Relaxed structures: Pb2SnBr6

In Pb2SnBr6, a fraction x of the Sn atoms was replaced by Ge. Every composition used one cell of 18 atoms with 2 of these sites, and the atoms and the lattice relaxed.

Pb2SnBr6 (C2/m), relaxed in r2SCAN+rVV10:
{"group": "C2/m", "cell": {"a": 7.576, "b": 4.375, "c": 18.99, "beta": 97.63}, "sites": [["Br", "4i", 0.0808, 0, 0.2422], ["Br", "4i", 0.1928, 0, 0.5784], ["Br", "4i", 0.1953, 0.5, 0.0862], ["Pb", "4i", 0.0561, 0.5, 0.6682], ["Sn", "2a", 0, 0, 0]]}

Pb2SnBr6 (C2/m), relaxed in rVV10:
{"group": "C2/m", "cell": {"a": 7.665, "b": 4.427, "c": 18.779, "beta": 97.79}, "sites": [["Br", "4i", 0.0801, 0, 0.2401], ["Br", "4i", 0.1918, 0, 0.5751], ["Br", "4i", 0.1962, 0.5, 0.0892], ["Pb", "4i", 0.0558, 0.5, 0.6675], ["Sn", "2a", 0, 0, 0]]}

Pb4SnGeBr12 (C2/m), relaxed in rVV10:
{"group": "C2/m", "cell": {"a": 37.492, "b": 4.362, "c": 7.574, "beta": 93.9}, "sites": [["Br", "4i", 0.0417, 0.5, 0.8623], ["Br", "4i", 0.0429, 0, 0.3309], ["Br", "4i", 0.118, 0.5, 0.5398], ["Br", "4i", 0.1187, 0, 0.0361], ["Br", "4i", 0.2122, 0.5, 0.9047], ["Br", "4i", 0.2123, 0, 0.4023], ["Ge", "2a", 0, 0, 0], ["Pb", "4i", 0.1651, 0.5, 0.221], ["Pb", "4i", 0.1654, 0, 0.7204], ["Sn", "2d", 0, 0.5, 0.5]]}

Pb2GeBr6 (C2/m), relaxed in r2SCAN+rVV10:
{"group": "C2/m", "cell": {"a": 7.345, "b": 4.242, "c": 19.221, "beta": 97.29}, "sites": [["Br", "4i", 0.0785, 0, 0.2355], ["Br", "4i", 0.1925, 0.5, 0.0778], ["Br", "4i", 0.193, 0, 0.5789], ["Ge", "2a", 0, 0, 0], ["Pb", "4i", 0.0572, 0.5, 0.6717]]}

Pb2GeBr6 (C2/m), relaxed in rVV10:
{"group": "C2/m", "cell": {"a": 7.451, "b": 4.304, "c": 18.992, "beta": 97.48}, "sites": [["Br", "4i", 0.0779, 0, 0.2336], ["Br", "4i", 0.192, 0, 0.5759], ["Br", "4i", 0.1934, 0.5, 0.0806], ["Ge", "2a", 0, 0, 0], ["Pb", "4i", 0.0571, 0.5, 0.6712]]}
